Relaxed structures: Fm-3m CoSi2(110) on Pmmn Cu3Ge(100)

5 cells of CoSi2(110) on 4 of Cu3Ge(100), with [001] along [010]; the film is strained by −1.7% and −3.7% in the plane and +2.0% along its normal. The learned potential PET-MAD placed the film on the substrate, for up to three pairs of terminations. DFT then relaxed up to 6 Å on each side of the interface, with the rest of the substrate held and the rest of the film rigid, and the same atoms of each slab alone.

The interface (35 Co, 72 Cu, 24 Ge and 70 Si atoms), relaxed in r2SCAN+rVV10:
201
Lattice="0 5.2182 0 -18.0775 0 0 0 0 38.4" pbc="T T F"
Ge -14.332 2.613 7.218
Ge -9.812 2.613 7.218
Ge -5.293 2.613 7.218
Ge -0.773 2.613 7.218
Cu -14.31 0.004 7.352
Cu -9.791 0.004 7.352
Cu -5.272 0.004 7.352
Cu -0.752 0.004 7.352
Cu -16.566 1.326 7.365
Cu -12.046 1.326 7.365
Cu -7.527 1.326 7.365
Cu -3.007 1.326 7.365
Cu -16.568 3.897 7.366
Cu -12.048 3.897 7.366
Cu -7.529 3.897 7.366
Cu -3.01 3.897 7.366
Ge -17.279 0.003 9.385
Ge -12.759 0.003 9.385
Ge -8.24 0.003 9.385
Ge -3.721 0.003 9.385
Cu -15.061 1.333 9.419
Cu -10.541 1.333 9.419
Cu -6.022 1.333 9.419
Cu -1.502 1.333 9.419
Cu -17.366 2.611 9.429
Cu -12.846 2.611 9.429
Cu -8.327 2.611 9.429
Cu -3.807 2.611 9.429
Cu -15.06 3.891 9.417
Cu -10.54 3.891 9.417
Cu -6.021 3.891 9.417
Cu -1.502 3.891 9.417
Cu -14.291 0 11.469
Cu -9.772 0 11.469
Cu -5.252 0 11.469
Cu -0.733 0 11.469
Cu -16.557 1.298 11.473
Cu -12.037 1.298 11.473
Cu -7.518 1.298 11.473
Cu -2.998 1.298 11.473
Ge -14.337 2.609 11.502
Ge -9.818 2.609 11.502
Ge -5.298 2.609 11.502
Ge -0.779 2.609 11.502
Cu -16.558 3.921 11.472
Cu -12.038 3.921 11.472
Cu -7.519 3.921 11.472
Cu -2.999 3.921 11.472
Ge -17.284 0.06 13.54
Cu -10.542 1.277 13.523
Cu -6.032 1.264 13.538
Ge -12.775 5.217 13.531
Ge -8.242 5.175 13.537
Ge -3.734 5.21 13.544
Cu -15.072 1.348 13.574
Cu -1.527 1.347 13.569
Cu -12.816 2.622 13.554
Cu -8.281 2.568 13.551
Cu -3.765 2.613 13.593
Cu -17.33 2.693 13.562
Cu -6.048 3.847 13.559
Cu -10.567 3.871 13.55
Cu -1.548 3.942 13.576
Cu -15.081 3.951 13.576
Cu -0.742 0.069 15.633
Cu -7.507 1.205 15.626
Cu -12.019 1.262 15.556
Cu -16.574 1.467 15.606
Ge -9.795 2.523 15.596
Ge -5.31 2.504 15.64
Ge -14.324 2.744 15.649
Ge -0.742 2.737 15.62
Cu -11.977 3.835 15.639
Cu -5.315 5.113 15.593
Cu -9.771 5.151 15.596
Cu -14.279 0.129 15.685
Cu -3.014 1.23 15.655
Cu -7.527 3.795 15.65
Cu -2.973 3.85 15.73
Cu -16.491 4.074 15.703
Cu -10.509 1.229 17.628
Cu -1.509 1.659 17.616
Ge -12.651 5.099 17.602
Ge -3.908 5.108 17.637
Ge -17.296 0.373 17.686
Cu -15.126 1.716 17.664
Cu -12.737 2.498 17.724
Cu -6.093 3.703 17.748
Ge -8.306 4.991 17.657
Cu -6.156 1.113 17.753
Cu -8.316 2.466 17.796
Cu -3.876 2.49 17.772
Cu -17.349 2.998 17.808
Cu -10.534 3.776 17.778
Cu -15.049 4.237 17.923
Cu -1.563 4.196 17.873
Co -0.826 0.667 19.706
Co -11.883 0.851 19.677
Co -8.163 0.89 19.719
Co -4.549 0.874 19.7
Co -15.609 0.674 19.789
Si -13.8 2.102 19.802
Si -2.639 2.127 19.798
Si -10.03 2.256 19.753
Si -6.361 2.304 19.787
Si -17.25 4.423 19.919
Si -13.712 4.718 19.897
Si -2.731 4.725 19.903
Si -10.017 4.803 19.889
Si -6.374 4.766 19.903
Si -17.255 2.103 20.01
Si -15.443 2.003 21.74
Si -0.987 2 21.721
Si -11.822 2.07 21.666
Si -8.201 2.106 21.695
Si -4.593 2.077 21.691
Co -13.649 3.387 21.663
Co -2.768 3.394 21.672
Co -10.019 3.453 21.672
Co -6.39 3.457 21.712
Si -11.85 4.783 21.67
Si -8.2 4.816 21.68
Si -4.566 4.791 21.684
Co -17.256 3.34 21.833
Si -15.477 4.716 21.779
Si -0.948 4.726 21.755
Co -15.418 0.785 23.645
Co -11.823 0.802 23.595
Co -8.214 0.815 23.611
Co -4.586 0.803 23.606
Co -0.999 0.787 23.632
Si -13.622 2.146 23.62
Si -10.022 2.165 23.595
Si -6.397 2.158 23.61
Si -2.791 2.15 23.623
Si -13.617 4.654 23.613
Si -10.017 4.681 23.622
Si -6.402 4.691 23.639
Si -2.796 4.655 23.619
Si -17.247 2.095 23.698
Si -17.248 4.676 23.663
Si -15.439 2.063 25.538
Si -11.823 2.063 25.538
Si -8.208 2.063 25.538
Si -4.592 2.063 25.538
Si -0.977 2.063 25.538
Co -17.247 3.408 25.538
Co -13.631 3.408 25.538
Co -10.016 3.408 25.538
Co -6.4 3.408 25.538
Co -2.785 3.408 25.538
Si -15.439 4.752 25.538
Si -11.824 4.752 25.538
Si -8.208 4.752 25.538
Si -4.593 4.752 25.538
Si -0.977 4.752 25.538
Si -17.246 2.139 27.42
Si -13.63 2.139 27.42
Si -10.015 2.139 27.42
Si -6.399 2.139 27.42
Si -2.784 2.139 27.42
Si -17.246 4.681 27.418
Si -13.63 4.681 27.418
Si -10.015 4.681 27.418
Si -6.399 4.681 27.418
Si -2.784 4.681 27.418
Co -15.44 0.8 27.471
Co -11.824 0.8 27.471
Co -8.209 0.8 27.471
Co -4.593 0.8 27.471
Co -0.977 0.8 27.471
Co -17.247 3.411 29.288
Co -13.631 3.411 29.288
Co -10.016 3.411 29.288
Co -6.4 3.411 29.288
Co -2.785 3.411 29.288
Si -15.437 2.06 29.387
Si -11.822 2.06 29.387
Si -8.206 2.06 29.387
Si -4.591 2.06 29.387
Si -0.975 2.06 29.387
Si -15.438 4.764 29.39
Si -11.822 4.764 29.39
Si -8.207 4.764 29.39
Si -4.591 4.764 29.39
Si -0.976 4.764 29.39
Si -17.25 2.178 31.229
Si -13.634 2.178 31.229
Si -10.019 2.178 31.229
Si -6.403 2.178 31.229
Si -2.788 2.178 31.229
Si -17.25 4.647 31.229
Si -13.635 4.647 31.229
Si -10.019 4.647 31.229
Si -6.404 4.647 31.229
Si -2.788 4.647 31.229
Co -15.444 0.805 31.281
Co -11.829 0.805 31.281
Co -8.213 0.805 31.281
Co -4.598 0.805 31.281
Co -0.982 0.805 31.281

The strained slab of Fm-3m CoSi2(110) alone (35 Co and 70 Si atoms), relaxed in r2SCAN+rVV10:
105
Lattice="0 5.2182 0 -18.0775 0 0 0 0 25.6" pbc="T T F"
Co -15.437 0.798 7
Co -11.821 0.798 7
Co -8.206 0.798 7
Co -4.59 0.798 7
Co -0.975 0.798 7
Si -17.244 2.18 7.085
Si -13.629 2.18 7.085
Si -10.013 2.18 7.085
Si -6.398 2.18 7.085
Si -2.782 2.18 7.085
Si -17.244 4.635 7.085
Si -13.629 4.635 7.085
Si -10.013 4.635 7.085
Si -6.398 4.635 7.085
Si -2.782 4.635 7.085
Si -15.437 2.051 8.93
Si -11.821 2.051 8.93
Si -8.206 2.051 8.93
Si -4.59 2.051 8.93
Si -0.975 2.051 8.93
Si -15.437 4.763 8.93
Si -11.821 4.763 8.93
Si -8.206 4.763 8.93
Si -4.59 4.763 8.93
Si -0.975 4.763 8.93
Co -17.244 3.407 9.014
Co -13.629 3.407 9.014
Co -10.013 3.407 9.014
Co -6.398 3.407 9.014
Co -2.782 3.407 9.014
Co -15.437 0.798 10.868
Co -11.821 0.798 10.868
Co -8.206 0.798 10.868
Co -4.59 0.798 10.868
Co -0.975 0.798 10.868
Si -17.244 2.144 10.893
Si -13.629 2.144 10.893
Si -10.013 2.144 10.893
Si -6.398 2.144 10.893
Si -2.782 2.144 10.893
Si -17.244 4.67 10.893
Si -13.629 4.67 10.893
Si -10.013 4.67 10.893
Si -6.398 4.67 10.893
Si -2.782 4.67 10.893
Si -15.437 2.062 12.8
Si -11.821 2.062 12.8
Si -8.206 2.062 12.8
Si -4.59 2.062 12.8
Si -0.975 2.062 12.8
Co -17.245 3.407 12.8
Co -13.629 3.407 12.8
Co -10.014 3.407 12.8
Co -6.398 3.407 12.8
Co -2.783 3.407 12.8
Si -15.437 4.751 12.8
Si -11.821 4.751 12.8
Si -8.206 4.751 12.8
Si -4.59 4.751 12.8
Si -0.975 4.751 12.8
Co -15.437 0.799 14.732
Co -11.822 0.799 14.732
Co -8.206 0.799 14.732
Co -4.591 0.799 14.732
Co -0.975 0.799 14.732
Si -17.244 2.139 14.681
Si -13.628 2.139 14.681
Si -10.013 2.139 14.681
Si -6.397 2.139 14.681
Si -2.782 2.139 14.681
Si -17.243 4.68 14.679
Si -13.628 4.68 14.679
Si -10.012 4.68 14.679
Si -6.397 4.68 14.679
Si -2.781 4.68 14.679
Co -17.244 3.41 16.549
Co -13.629 3.41 16.549
Co -10.013 3.41 16.549
Co -6.398 3.41 16.549
Co -2.783 3.41 16.549
Si -15.435 2.059 16.649
Si -11.82 2.059 16.649
Si -8.204 2.059 16.649
Si -4.589 2.059 16.649
Si -0.973 2.059 16.649
Si -15.436 4.763 16.651
Si -11.82 4.763 16.651
Si -8.205 4.763 16.651
Si -4.589 4.763 16.651
Si -0.974 4.763 16.651
Co -15.442 0.804 18.542
Co -11.826 0.804 18.542
Co -8.211 0.804 18.542
Co -4.595 0.804 18.542
Co -0.98 0.804 18.542
Si -17.248 2.177 18.49
Si -13.632 2.177 18.49
Si -10.017 2.177 18.49
Si -6.401 2.177 18.49
Si -2.786 2.177 18.49
Si -17.248 4.646 18.49
Si -13.633 4.646 18.49
Si -10.017 4.646 18.49
Si -6.402 4.646 18.49
Si -2.786 4.646 18.49
